Relaxed point defects in HfO2 (P21/c)

Each is one defect in a periodic cell, named by the atoms that it adds and removes. Nearby atoms may have rearranged, and its site needn't be the most stable one. Unless it was free, the lattice is the bulk crystal's, which may come from another functional.

One Hf vacancy (Hf23O48, charge -4), loosely relaxed in r2SCAN:
71
Lattice="5.9795 -5.1809 -5.2321 5.9795 5.1809 -5.2321 3.3849 0 10.4436" pbc="T T T"
O 8.429 0.821 -7.025
Hf 10.261 -0.197 -6.805
Hf 7.288 2.405 -6.313
Hf 7.341 -2.874 -6.229
O 9.037 -1.686 -6.069
O 10.881 1.207 -5.296
O 6.144 3.809 -5.28
O 6.241 -1.253 -5.111
O 11.37 -1.265 -5.091
O 8.075 -3.355 -4.458
O 8.046 1.722 -4.438
Hf 9.715 -2.383 -4.181
Hf 4.729 -2.476 -4.13
Hf 9.772 2.827 -4.145
Hf 6.872 0.215 -3.724
Hf 11.977 0.216 -3.687
O 8.617 -0.828 -3.42
O 5.311 1.276 -2.771
O 10.397 1.348 -2.716
O 5.101 -3.726 -2.581
O 5.86 -1.321 -2.516
O 10.896 -1.315 -2.471
O 5.646 3.712 -2.438
O 2.533 0.847 -1.84
O 7.62 0.884 -1.818
O 12.708 0.861 -1.804
O 7.654 -4.248 -1.622
Hf 4.239 -0.248 -1.565
Hf 9.327 -0.215 -1.52
Hf 14.49 -0.205 -1.511
Hf 6.424 -2.857 -1.117
Hf 6.412 2.376 -1.105
O 3.075 -1.761 -0.85
O 8.153 -1.69 -0.791
O 8.138 3.445 -0.805
O 4.878 1.243 -0.149
O 9.972 1.263 -0.12
O 5.362 -1.248 0.088
O 10.467 -1.243 0.125
O 7.187 1.718 0.81
O 12.274 1.741 0.805
O 7.158 -3.413 0.882
Hf 8.911 -2.39 1.082
Hf 8.903 2.827 1.061
Hf 6.006 0.204 1.522
Hf 11.123 0.225 1.535
O 2.75 -0.929 1.826
O 7.756 -0.844 1.787
O 12.827 -0.839 1.75
O 7.728 4.312 1.809
O 9.586 -3.893 2.43
O 4.47 1.343 2.474
O 9.532 1.357 2.484
O 10.023 -1.359 2.724
O 5.074 -1.347 2.711
O 10.081 3.851 2.652
O 6.778 0.89 3.404
Hf 3.233 -0.203 3.581
Hf 8.481 -0.243 3.698
Hf 5.586 -2.786 4.131
Hf 5.583 2.372 4.134
O 7.276 -1.686 4.414
O 7.215 3.523 4.416
O 8.981 -3.809 4.947
O 9.12 1.214 5.091
O 4.046 1.28 5.099
O 4.48 -1.251 5.306
O 6.365 1.722 6.012
Hf 8.096 2.875 6.292
Hf 5.179 0.211 6.701
O 6.9 -0.895 6.998

One Hf vacancy (Hf23O48, charge -2), loosely relaxed in r2SCAN:
71
Lattice="5.9795 -5.1809 -5.2321 5.9795 5.1809 -5.2321 3.3849 0 10.4436" pbc="T T T"
O 8.384 0.762 -6.993
Hf 10.191 -0.221 -6.755
Hf 7.274 2.406 -6.32
O 8.926 -1.894 -5.863
O 10.899 1.206 -5.339
O 6.137 3.793 -5.274
O 6.287 -1.289 -5.13
O 11.298 -1.286 -5.046
O 8.029 1.752 -4.447
Hf 9.776 2.795 -4.205
Hf 4.745 -2.472 -4.128
Hf 9.767 -2.352 -4.024
Hf 6.863 0.233 -3.742
Hf 12.007 0.229 -3.73
O 8.649 -0.746 -3.47
O 7.86 -3.164 -3.113
O 5.297 1.296 -2.757
O 10.448 1.351 -2.744
O 5.081 -3.771 -2.587
O 5.806 -1.282 -2.551
O 10.882 -1.331 -2.481
O 5.608 3.741 -2.396
O 7.822 -4.143 -1.998
O 12.792 0.924 -1.89
O 2.464 0.844 -1.792
O 7.621 0.927 -1.842
Hf 4.201 -0.23 -1.567
Hf 9.32 -0.168 -1.542
Hf 14.507 -0.229 -1.516
Hf 6.43 -2.807 -1.248
Hf 6.388 2.379 -1.106
O 3.075 -1.785 -0.885
O 8.138 -1.653 -0.84
O 8.095 3.557 -0.815
O 4.834 1.239 -0.115
O 9.993 1.282 -0.149
O 5.394 -1.281 0.041
O 10.447 -1.243 0.105
O 7.248 -3.563 0.63
O 7.201 1.698 0.763
O 12.33 1.676 0.775
Hf 8.885 -2.392 0.984
Hf 8.896 2.829 1.045
Hf 6.025 0.193 1.474
Hf 11.119 0.224 1.515
O 2.851 -0.883 1.766
O 7.725 -0.908 1.779
O 7.704 4.259 1.838
O 12.754 -0.922 1.85
O 9.567 -3.864 2.376
O 4.518 1.325 2.474
O 9.535 1.35 2.456
O 10.066 3.857 2.642
O 9.999 -1.356 2.678
O 5.098 -1.336 2.735
O 6.806 0.911 3.373
Hf 3.419 -0.297 3.562
Hf 8.458 -0.221 3.688
Hf 10.586 -2.794 3.99
Hf 5.633 -2.812 4.125
Hf 5.608 2.373 4.146
O 7.31 -1.693 4.434
O 7.186 3.589 4.468
O 9.124 -3.815 4.958
O 4.055 1.245 5.047
O 9.105 1.199 5.094
O 4.498 -1.276 5.291
O 6.361 1.713 6.011
Hf 8.085 2.883 6.317
Hf 5.179 0.196 6.689
O 6.877 -0.899 6.993

One Hf vacancy (Hf23O48), loosely relaxed in r2SCAN:
71
Lattice="5.9795 -5.1809 -5.2321 5.9795 5.1809 -5.2321 3.3849 0 10.4436" pbc="T T T"
O 8.424 0.835 -6.979
Hf 10.197 -0.22 -6.761
Hf 7.237 -2.828 -6.313
Hf 7.262 2.421 -6.293
O 8.978 -1.769 -5.914
O 6.134 3.805 -5.253
O 10.772 1.291 -5.21
O 6.248 -1.298 -5.065
O 11.354 -1.224 -5.079
O 8.157 -3.572 -4.329
O 7.984 1.823 -4.323
Hf 4.729 -2.483 -4.089
Hf 9.849 -2.307 -4.096
Hf 9.729 2.747 -4.148
Hf 4.707 2.892 -4.107
Hf 6.848 0.207 -3.695
Hf 12.005 0.217 -3.67
O 8.613 -0.837 -3.413
O 5.304 1.303 -2.73
O 10.411 1.333 -2.678
O 5.257 -3.75 -2.481
O 5.818 -1.269 -2.484
O 10.918 -1.299 -2.471
O 5.642 3.75 -2.405
O 12.797 0.954 -1.891
O 2.497 0.878 -1.799
O 7.62 0.879 -1.776
Hf 4.192 -0.179 -1.537
Hf 9.311 -0.212 -1.512
Hf 14.51 -0.213 -1.492
Hf 6.424 2.395 -1.115
Hf 6.265 -2.674 -1.025
O 8.15 -1.842 -0.913
O 8.141 3.608 -0.853
O 3.062 -1.733 -0.774
O 4.901 1.275 -0.098
O 9.99 1.266 -0.099
O 5.36 -1.254 0.124
O 10.395 -1.266 0.142
O 7.257 -3.646 0.564
O 7.211 1.744 0.796
O 12.323 1.669 0.809
Hf 8.883 -2.418 1.051
Hf 8.915 2.826 1.096
Hf 6.04 0.272 1.525
Hf 11.098 0.215 1.573
O 7.674 -0.94 1.777
O 2.809 -0.542 1.799
O 1.757 0.5 1.766
O 12.771 -0.892 1.866
O 7.719 4.268 1.855
O 9.586 -3.86 2.432
O 4.465 1.376 2.538
O 9.514 1.352 2.5
O 4.901 -1.351 2.726
O 10.082 3.855 2.671
O 9.986 -1.356 2.751
O 6.768 0.896 3.396
Hf 8.459 -0.239 3.736
Hf 3.539 -0.246 3.76
Hf 5.622 -2.845 4.175
Hf 5.619 2.415 4.179
O 7.256 -1.669 4.472
O 7.18 3.608 4.489
O 9.039 -3.809 4.988
O 4.03 1.242 5.096
O 9.125 1.191 5.12
O 4.529 -1.258 5.322
O 6.359 1.721 6.021
Hf 5.21 0.215 6.753
O 6.883 -0.911 7.059

One Hf vacancy (Hf23O48, charge +2), loosely relaxed in r2SCAN:
71
Lattice="5.9795 -5.1809 -5.2321 5.9795 5.1809 -5.2321 3.3849 0 10.4436" pbc="T T T"
O 8.5 0.866 -7.025
Hf 10.11 -0.379 -6.662
Hf 7.282 2.418 -6.314
O 8.937 -1.818 -5.853
O 10.873 1.236 -5.452
O 6.135 3.816 -5.244
O 6.239 -1.233 -5.126
O 11.306 -1.29 -5.025
O 8.048 1.7 -4.426
Hf 9.717 2.781 -4.147
Hf 4.707 2.874 -4.093
O 7.779 -3.323 -4.048
Hf 9.859 -2.366 -4.038
Hf 6.843 0.223 -3.704
Hf 12.033 0.21 -3.72
O 8.588 -0.878 -3.401
O 7.247 -4.132 -3.081
O 5.843 -3.831 -2.771
O 10.437 1.312 -2.768
O 5.316 1.285 -2.721
O 5.746 -1.332 -2.505
O 10.902 -1.34 -2.473
O 5.614 3.743 -2.363
O 12.788 0.934 -1.902
O 2.466 0.887 -1.757
O 7.653 0.904 -1.818
Hf 4.167 -0.174 -1.535
Hf 9.354 -0.183 -1.522
Hf 14.491 -0.221 -1.498
Hf 6.44 2.374 -1.091
Hf 6.356 -2.626 -0.979
O 8.177 -1.784 -0.894
O 3.061 -1.727 -0.795
O 8.087 3.622 -0.754
O 4.856 1.262 -0.079
O 10.034 1.274 -0.131
O 5.378 -1.262 0.129
O 10.43 -1.255 0.129
O 7.281 -3.609 0.607
O 7.229 1.692 0.772
O 12.395 1.664 0.8
Hf 8.924 -2.4 1.054
Hf 8.912 2.824 1.087
Hf 6.049 0.241 1.53
Hf 11.139 0.224 1.54
O 7.71 -0.923 1.776
O 2.759 -0.927 1.936
O 12.766 -0.93 1.902
O 7.694 4.23 1.885
O 9.569 -3.852 2.428
O 4.41 1.302 2.522
O 9.561 1.339 2.487
O 10.015 -1.338 2.724
O 10.065 3.862 2.673
O 5.053 -1.342 2.774
O 6.787 0.941 3.375
Hf 3.536 -0.337 3.701
Hf 8.485 -0.176 3.69
Hf 5.643 -2.844 4.146
Hf 10.568 -2.808 4.07
Hf 5.601 2.392 4.192
O 7.28 -1.636 4.462
O 7.183 3.605 4.524
O 9.03 -3.791 4.956
O 4.028 1.231 5.079
O 9.119 1.238 5.114
O 4.52 -1.29 5.326
O 6.349 1.717 6.04
Hf 8.077 -2.342 6.227
Hf 5.159 0.209 6.734
O 6.851 -0.874 7.038

One Hf vacancy (Hf23O48, charge -1, atomic moments summing to 0.9 μB), loosely relaxed in r2SCAN:
71
Lattice="5.9795 -5.1809 -5.2321 5.9795 5.1809 -5.2321 3.3849 0 10.4436" pbc="T T T"
O 8.401 0.783 -7.005
Hf 10.188 -0.219 -6.769
Hf 7.275 2.399 -6.314
O 8.944 -1.868 -5.867
O 10.85 1.216 -5.282
O 6.141 3.787 -5.263
O 6.287 -1.294 -5.121
O 11.343 -1.263 -5.07
O 8.029 1.717 -4.437
Hf 4.753 -2.473 -4.121
Hf 9.892 -2.325 -4.094
Hf 9.715 2.807 -4.148
Hf 6.863 0.207 -3.735
Hf 12.021 0.237 -3.698
O 7.875 -3.322 -3.428
O 8.63 -0.859 -3.424
O 5.317 1.287 -2.76
O 10.443 1.348 -2.715
O 5.124 -3.766 -2.539
O 5.809 -1.299 -2.523
O 10.917 -1.314 -2.489
O 5.62 3.744 -2.405
O 7.85 -3.923 -2.212
O 7.648 0.923 -1.853
O 12.823 0.967 -1.907
O 2.472 0.862 -1.787
Hf 4.182 -0.21 -1.565
Hf 9.321 -0.197 -1.532
Hf 14.519 -0.23 -1.505
Hf 6.281 -2.759 -1.102
Hf 6.429 2.381 -1.131
O 3.065 -1.764 -0.837
O 8.096 -1.683 -0.841
O 8.101 3.598 -0.8
O 4.861 1.257 -0.129
O 10.003 1.273 -0.134
O 5.359 -1.275 0.086
O 10.424 -1.256 0.103
O 7.274 -3.631 0.559
O 7.217 1.698 0.748
O 12.353 1.661 0.777
Hf 8.885 -2.401 0.98
Hf 8.903 2.837 1.058
Hf 6.049 0.215 1.486
Hf 11.116 0.227 1.523
O 2.767 -0.889 1.846
O 7.702 -0.943 1.789
O 12.755 -0.927 1.861
O 7.704 4.245 1.868
O 9.58 -3.86 2.376
O 4.526 1.341 2.456
O 9.534 1.351 2.463
O 9.995 -1.345 2.681
O 10.075 3.861 2.657
O 5.061 -1.324 2.754
O 6.814 0.919 3.364
Hf 3.459 -0.29 3.589
Hf 8.463 -0.222 3.7
Hf 10.595 -2.778 3.991
Hf 5.636 -2.819 4.146
Hf 5.624 2.381 4.149
O 7.301 -1.677 4.463
O 7.184 3.61 4.488
O 9.151 -3.814 4.975
O 4.039 1.254 5.024
O 9.109 1.194 5.1
O 4.506 -1.275 5.305
O 6.354 1.704 6.004
Hf 8.089 2.881 6.32
Hf 5.184 0.194 6.696
O 6.877 -0.906 7.021

One Hf vacancy (Hf23O48, charge +1, atomic moments summing to 0.9 μB), loosely relaxed in r2SCAN:
71
Lattice="5.9795 -5.1809 -5.2321 5.9795 5.1809 -5.2321 3.3849 0 10.4436" pbc="T T T"
O 8.445 0.861 -6.982
Hf 10.209 -0.215 -6.771
Hf 7.274 2.417 -6.287
O 8.974 -1.773 -5.895
O 10.774 1.291 -5.213
O 6.156 3.848 -5.214
O 6.245 -1.288 -5.069
O 11.349 -1.228 -5.075
O 8.069 -3.649 -4.289
O 7.987 1.828 -4.307
Hf 4.734 -2.476 -4.087
Hf 9.88 -2.3 -4.104
Hf 9.753 2.71 -4.148
Hf 4.71 2.891 -4.086
Hf 6.85 0.208 -3.688
Hf 12.027 0.214 -3.67
O 8.602 -0.88 -3.406
O 5.31 1.302 -2.719
O 10.426 1.313 -2.678
O 5.313 -3.765 -2.486
O 5.813 -1.264 -2.48
O 10.933 -1.306 -2.476
O 5.66 3.757 -2.407
O 12.815 0.975 -1.903
O 2.489 0.889 -1.769
O 7.633 0.877 -1.778
Hf 4.192 -0.178 -1.528
Hf 9.32 -0.217 -1.513
Hf 14.515 -0.193 -1.492
Hf 6.439 2.389 -1.114
Hf 6.271 -2.664 -1.022
O 8.157 -1.844 -0.911
O 8.13 3.637 -0.853
O 3.046 -1.706 -0.727
O 4.887 1.282 -0.088
O 9.998 1.272 -0.098
O 5.361 -1.255 0.131
O 10.401 -1.267 0.143
O 7.268 -3.666 0.537
O 7.209 1.743 0.791
O 12.343 1.656 0.796
Hf 8.873 -2.408 1.042
Hf 8.913 2.822 1.11
O 1.648 0.3 1.376
Hf 6.036 0.275 1.526
Hf 11.101 0.225 1.573
O 7.653 -0.951 1.787
O 2.709 -0.494 1.784
O 12.771 -0.898 1.884
O 7.725 4.262 1.867
O 9.585 -3.847 2.429
O 4.437 1.368 2.547
O 9.525 1.353 2.501
O 4.835 -1.344 2.719
O 9.975 -1.326 2.745
O 10.08 3.861 2.696
O 6.757 0.902 3.389
Hf 8.449 -0.221 3.742
Hf 3.563 -0.242 3.822
Hf 10.604 -2.779 4.088
Hf 5.629 -2.848 4.182
Hf 5.63 2.42 4.19
O 7.245 -1.646 4.488
O 7.227 3.591 4.494
O 9.061 -3.79 4.986
O 4.056 1.247 5.114
O 9.136 1.213 5.12
O 4.53 -1.258 5.34
O 6.371 1.72 6.033
Hf 5.218 0.221 6.778
O 6.873 -0.92 7.089
